Relaxed structures: amorphous Fe56B30Mo14

A learned potential made each cell by melting and quenching, and DFT then relaxed it at 0 K.

A cell of the glass, with its volume free (30 B, 56 Fe and 14 Mo atoms), relaxed in r2SCAN:
100
Lattice="10.1421 0 0 0 10.1421 0 0 0 10.1421" pbc="T T T"
Fe 9.954 6.525 0.127
Fe 8.153 8.265 0.153
Fe 3.722 4.442 0.3
Fe 3.621 1.146 0.571
Fe 6.107 2.155 0.592
B 7.785 6.422 0.776
Fe 6.233 9.747 0.766
Fe 0.91 1.263 0.895
Mo 6.262 4.871 0.944
B 4.535 6.33 0.991
Fe 4.087 8.399 0.963
Fe 1.168 4.39 1.24
B 2.521 2.695 1.416
Fe 8.92 2.435 1.485
Fe 2.442 6.589 1.454
B 2.521 9.807 1.501
Fe 8.882 4.86 1.617
Mo 0.607 8.688 1.56
Fe 8.441 10.088 1.71
Fe 6.3 7.526 1.88
B 0.37 6.243 2.197
B 6.506 1.109 2.42
Fe 4.455 2.61 2.481
Fe 8.676 7.382 2.51
Fe 6.842 3.146 2.603
B 2.82 3.854 2.625
B 9.988 0.747 2.832
B 2.736 8.511 2.783
Mo 4.419 10.094 2.834
Fe 4.379 5.285 2.912
Fe 1.717 0.189 3.317
Mo 0.731 2.829 3.26
B 8.691 3.632 3.333
Fe 7.052 5.379 3.382
Fe 1.838 5.277 3.537
Fe 6.91 9.498 3.538
B 2.899 6.956 3.608
Fe 8.353 1.57 3.725
Fe 0.93 7.651 3.735
Mo 4.953 7.652 3.893
B 5.627 3.849 4.072
Mo 9.574 5.521 4.216
Fe 9.249 9.22 4.178
B 7.316 3.485 4.622
Fe 7.408 7.248 4.634
Mo 5.82 1.564 4.651
Fe 3.718 3.613 4.786
Fe 3.123 1.229 4.852
B 4.935 9.606 4.982
Mo 0.345 1.143 5.347
Fe 3.343 5.976 5.347
Mo 2.806 8.673 5.262
B 7.977 0.42 5.392
Fe 9.266 3.4 5.365
Fe 5.604 5.553 5.369
Fe 1.475 4.031 5.608
B 7.775 2.123 5.74
B 0.552 8.745 5.702
Fe 1.15 6.605 5.798
Fe 6.708 9.064 5.939
Fe 7.813 5.192 6.144
B 4.381 2.271 6.308
Fe 8.999 7.413 6.423
Fe 6.022 3.467 6.537
Fe 4.216 0.197 6.768
B 6.903 7.014 6.849
Fe 4.862 7.574 6.842
Fe 2.423 2.22 6.935
B 0.265 2.935 7
Fe 6.676 1.021 7.118
B 2.857 6.825 7.126
Fe 9.267 9.711 7.088
Fe 1.675 9.981 7.144
Fe 10.097 5.145 7.2
Fe 3.648 4.62 7.446
B 5.997 5.614 7.435
Fe 8.31 3.1 7.571
B 3.149 8.538 7.62
B 1.514 3.849 7.827
Fe 1.059 7.73 7.854
Fe 7.166 8.888 8.269
Fe 0.552 1.452 8.376
Mo 4.6 2.202 8.506
B 9.112 7.822 8.452
B 2.813 0.949 8.551
B 6.785 2.321 8.721
Mo 8.103 5.771 8.674
Fe 5.993 4.195 8.853
Fe 4.692 9.469 8.881
B 6.26 0.689 9.125
Fe 1.804 5.491 9.08
Fe 3.435 7.143 9.129
Fe 2.316 2.86 9.443
Mo 9.946 3.646 9.441
Mo 5.86 6.924 9.37
Fe 10.077 9.32 9.434
Mo 8.455 1.093 9.475
Fe 2.317 9.436 9.541
B 7.76 3.419 9.78
B 1.522 7.576 9.92

A cell of the glass, with its volume free (30 B, 56 Fe and 14 Mo atoms), relaxed in r2SCAN:
100
Lattice="10.1434 0 0 0 10.1434 0 0 0 10.1434" pbc="T T T"
Fe 5.726 0.958 0.062
B 6.576 4.371 0.2
Fe 3.061 0.717 0.347
B 1.031 1.114 0.509
B 5.62 2.998 0.625
Fe 6.825 6.397 0.727
Mo 5.444 8.74 0.869
Fe 9.863 2.624 1.004
Fe 2.815 8.5 1.013
B 0.488 8.178 1.342
B 7.182 0.089 1.416
Fe 9.375 0.229 1.449
Fe 8.375 4.48 1.467
Mo 1.53 4.699 1.509
Fe 3.746 6.272 1.687
Fe 8.067 8.363 1.935
Fe 4.361 2.016 2.002
B 1.713 6.98 1.983
B 3.845 10.028 2.035
Fe 9.655 6.384 2.134
Fe 6.973 2.059 2.169
Fe 1.907 2.213 2.176
Mo 5.897 4.447 2.434
Fe 1.456 10.061 2.442
B 7.525 6.202 2.636
Fe 3.533 4.156 2.811
Fe 5.815 7.225 2.793
B 7.892 0.339 3.028
Fe 5.77 10.08 3.098
Mo 9.427 2.506 3.423
B 0.034 4.655 3.399
Mo 3.488 8.185 3.352
Fe 0.531 8.111 3.492
B 4.284 5.949 3.74
B 3.268 2.507 3.872
Fe 3.517 0.509 3.959
B 7.173 3.245 3.974
Fe 8.218 4.924 4.002
Mo 1.927 5.926 3.972
B 1.433 1.402 4.056
Fe 8.08 7.501 4.236
Fe 1.552 3.458 4.282
B 9.801 6.264 4.254
Fe 5.322 2.369 4.353
B 7.25 9.486 4.422
Fe 9.381 9.899 4.365
Fe 6.085 5.69 4.768
Fe 7.491 1.356 4.985
Fe 5.684 8.103 5
B 2.04 7.86 5.076
Fe 1.602 9.854 5.186
B 8.411 3.209 5.317
Mo 3.863 4.228 5.398
B 3.539 8.876 5.474
Fe 5.277 0.366 5.744
Fe 3.701 6.759 5.745
Mo 9.991 4.685 5.837
Fe 3.034 1.827 5.904
Mo 0.176 1.858 5.948
Fe 10 7.666 5.851
Fe 6.643 3.821 6.185
B 1.838 3.546 6.312
Fe 7.737 6.31 6.27
B 10.086 9.786 6.474
B 5.035 2.46 6.593
Mo 7.66 9.093 6.592
B 3.306 10.013 6.748
Fe 2.268 5.461 7.232
Fe 4.838 8.487 7.18
Fe 5.222 5.779 7.311
Mo 1.883 8.303 7.253
B 8.868 0.623 7.352
Fe 8.46 2.823 7.467
Fe 6.768 1.238 7.636
B 8.533 7.305 7.841
Mo 1.68 0.751 7.947
Fe 3.306 3.341 7.902
Fe 0.065 6.201 7.879
B 3.493 7.001 7.919
Fe 0.635 3.536 8.032
Fe 4.389 1.093 8.079
Fe 9.68 8.899 8.263
Mo 7.855 5.091 8.515
Fe 5.743 3.293 8.566
Fe 6.678 7.553 8.625
B 5.878 9.588 8.618
Fe 3.586 9.106 8.995
Fe 9.653 1.434 9.084
B 5.841 5.517 9.234
B 1.906 4.705 9.257
Fe 7.809 9.853 9.51
Fe 4.511 6.976 9.595
Mo 1.772 6.821 9.742
B 4.166 2.41 9.827
Fe 2.048 2.762 9.896
Fe 9.935 4.725 9.857
Fe 0.962 9.397 9.919
Fe 7.726 2.585 9.954
Fe 9.103 7.376 10.009
Fe 4.014 4.58 10.066

A cell of the glass, with its volume free (30 B, 56 Fe and 14 Mo atoms), relaxed in r2SCAN:
100
Lattice="10.1649 0 0 0 10.1649 0 0 0 10.1649" pbc="T T T"
Fe 6.004 8.85 0.136
Fe 7.018 0.85 0.325
Mo 2.605 4.995 0.382
B 8.138 9.151 0.375
Fe 5.087 6.588 0.531
Fe 1.723 9.576 0.589
B 5.41 2.216 0.742
Fe 9.627 0.474 0.844
Fe 5.187 4.295 0.827
Fe 2.067 1.801 0.947
Mo 7.629 5.03 0.902
Mo 4.284 0.289 1.025
B 6.962 2.932 1.13
B 0.165 2.42 1.178
B 1.015 6.231 1.333
Fe 10.053 4.468 1.361
Fe 2.739 7.577 1.513
Mo 9.754 7.863 1.541
Fe 7.142 7.658 1.892
B 6.229 9.641 2.062
Fe 3.88 2.637 2.342
B 6.014 5.914 2.306
Fe 6.269 1.447 2.545
Fe 8.702 2.76 2.513
B 1.595 5.101 2.513
Fe 4.801 8.064 2.544
B 1.361 9.008 2.551
Fe 8.314 9.991 2.702
Fe 1.452 3.149 2.832
Mo 3.866 5.32 2.822
Fe 0.619 0.924 2.858
Fe 8.088 5.708 3.234
B 5.001 0.02 3.266
Fe 2.895 0.369 3.279
Mo 6.251 3.86 3.294
Fe 1.461 6.905 3.379
B 8.487 7.918 3.393
B 2.589 8.55 3.716
B 9.69 6.788 3.942
Fe 0.076 4.792 4.053
Fe 6.72 8.996 4.101
B 3.503 7.137 4.191
B 9.409 0.734 4.35
B 8.214 3.804 4.372
Fe 5.659 6.531 4.386
Mo 0.123 8.868 4.369
Fe 7.578 1.633 4.489
Fe 4.876 1.839 4.494
Fe 4.352 8.938 4.81
Fe 9.826 2.626 4.972
Mo 2.566 2.748 5.044
Mo 2.425 5.303 5.012
B 7.046 5.022 5.062
Fe 8.002 7.09 5.199
Fe 4.89 4.367 5.471
Fe 2.205 8.164 5.815
Fe 8.325 9.81 5.85
Fe 0.385 6.54 5.98
Fe 3.381 0.523 6.136
Mo 0.829 0.723 6.101
Fe 8.905 4.84 6.097
Mo 5.918 0.457 6.15
Fe 7.04 3.21 6.231
Fe 4.108 6.74 6.398
Fe 6.254 8.162 6.46
Fe 0.95 3.959 6.832
B 3.18 4.202 6.837
B 0.227 8.916 6.838
B 4.313 8.938 6.891
Mo 6.561 5.768 7.106
Fe 4.751 2.683 7.204
Fe 8.786 7.598 7.287
Fe 9.271 2.459 7.505
B 9.343 0.143 7.614
Fe 2.457 2 7.751
Fe 2.22 6.003 7.785
B 0.775 7.594 7.81
Fe 7.14 1.499 7.961
Mo 2.486 9.098 8.225
Fe 7.361 9.337 8.317
Fe 4.835 0.385 8.546
B 2.618 3.964 8.463
Fe 4.432 5.107 8.548
Fe 5.025 7.747 8.466
Mo 8.672 4.903 8.579
Fe 0.666 1.025 8.975
B 9.728 6.807 8.994
Fe 6.388 3.347 9.129
B 8.703 0.662 9.155
Fe 9.8 8.887 9.181
B 6.4 5.521 9.301
B 2.806 0.797 9.442
Fe 0.805 3.451 9.375
B 3.347 6.897 9.509
Fe 7.648 7.242 9.578
Fe 3.795 2.65 9.697
Fe 1.371 7.269 9.739
B 0.314 5.572 9.925
Fe 8.724 2.62 10.018
B 3.892 8.444 10.16

A cell of the glass, with its volume free (30 B, 56 Fe and 14 Mo atoms), relaxed in r2SCAN:
100
Lattice="10.1773 0 0 0 10.1773 0 0 0 10.1773" pbc="T T T"
Fe 3.517 5.245 0.044
Mo 1.06 4.212 0.181
B 6.701 4.722 0.176
Fe 0.589 6.777 0.429
Fe 2.45 0.255 0.54
B 4.937 6.674 0.505
Fe 9.262 2.326 0.582
Fe 7.016 6.673 0.637
Fe 8.749 4.877 0.748
Mo 2.971 7.936 0.678
B 5.472 1.967 0.947
B 8.759 0.216 0.971
Fe 3.426 2.708 1.004
B 8.919 7.064 1.406
Fe 0.086 8.93 1.387
Mo 4.825 10.081 1.466
Fe 7.019 3.29 1.671
Fe 7.585 8.759 1.732
Fe 5.3 5.063 1.828
Fe 1.093 1.85 1.888
B 0.032 3.607 2.134
Fe 2.702 6.019 2.162
B 1.85 4.04 2.274
Fe 7.178 0.929 2.362
Fe 5.302 7.531 2.375
B 1.238 7.601 2.432
Fe 0.166 5.656 2.467
B 9.066 10.008 2.772
Fe 2.933 0.802 2.883
Fe 7.55 6.111 2.905
Fe 5.039 2.396 2.966
B 2.766 2.749 3.04
Fe 3.116 8.554 3.143
B 6.254 9.29 3.056
Fe 8.676 4.074 3.463
Fe 1.089 9.612 3.462
Fe 9.392 1.802 3.685
B 7.322 2.406 3.791
B 5.667 6.029 3.813
Mo 9.287 7.835 3.766
Mo 3.651 4.537 3.869
Fe 4.963 0.099 4.128
Fe 1.027 3.448 4.146
Fe 6.286 4.097 4.226
Fe 1.512 6.702 4.256
B 9.525 10.038 4.432
B 9.881 5.654 4.454
Fe 3.98 6.995 4.5
Fe 7.448 10.163 4.637
Fe 6.346 7.949 4.716
B 2.964 10.047 4.708
Fe 3.431 2.018 4.885
B 4.217 8.85 5.245
Fe 5.85 1.923 5.348
Mo 7.918 5.679 5.516
B 0.118 8.976 5.496
Fe 1.325 0.743 5.667
B 0.082 2.396 5.732
Fe 8.181 2.837 5.772
B 4.445 3.793 5.823
Fe 5.344 5.687 5.843
Fe 2.265 8.458 5.998
Fe 10.159 4.41 6.108
B 5.758 9.723 6.087
Mo 2.596 5.574 6.158
Fe 9.105 0.655 6.258
Fe 2.115 3.143 6.413
Mo 10.171 6.963 6.363
Fe 3.86 0.269 6.602
B 6.766 7.117 6.589
Fe 6.336 3.8 6.972
Mo 4.712 7.717 7.104
Fe 4.323 2.432 7.331
B 8.402 4.344 7.32
Fe 7.382 8.978 7.348
Fe 6.503 1.3 7.602
Mo 0.382 9.339 7.703
B 1.361 4.549 7.911
Fe 4.321 5.017 7.919
B 5.378 9.731 7.868
Fe 2.115 1.012 8.129
Mo 0.088 2.667 8.078
Mo 7.081 5.881 8.395
Mo 2.054 6.754 8.393
Fe 8.591 0.788 8.55
Fe 9.728 5.351 8.469
B 10.025 7.395 8.659
Fe 3.248 9.15 8.676
Fe 2.816 3.257 8.86
Fe 7.814 3.242 9.025
B 4.19 6.969 9.137
Fe 4.543 1.025 9.271
Fe 5.453 3.336 9.551
B 8.814 6.633 9.735
Mo 5.725 8.545 9.725
B 1.135 8.613 9.661
Fe 8.628 8.676 9.671
Fe 0.278 0.436 9.897
B 1.433 2.071 9.938
Fe 6.965 0.903 10.148
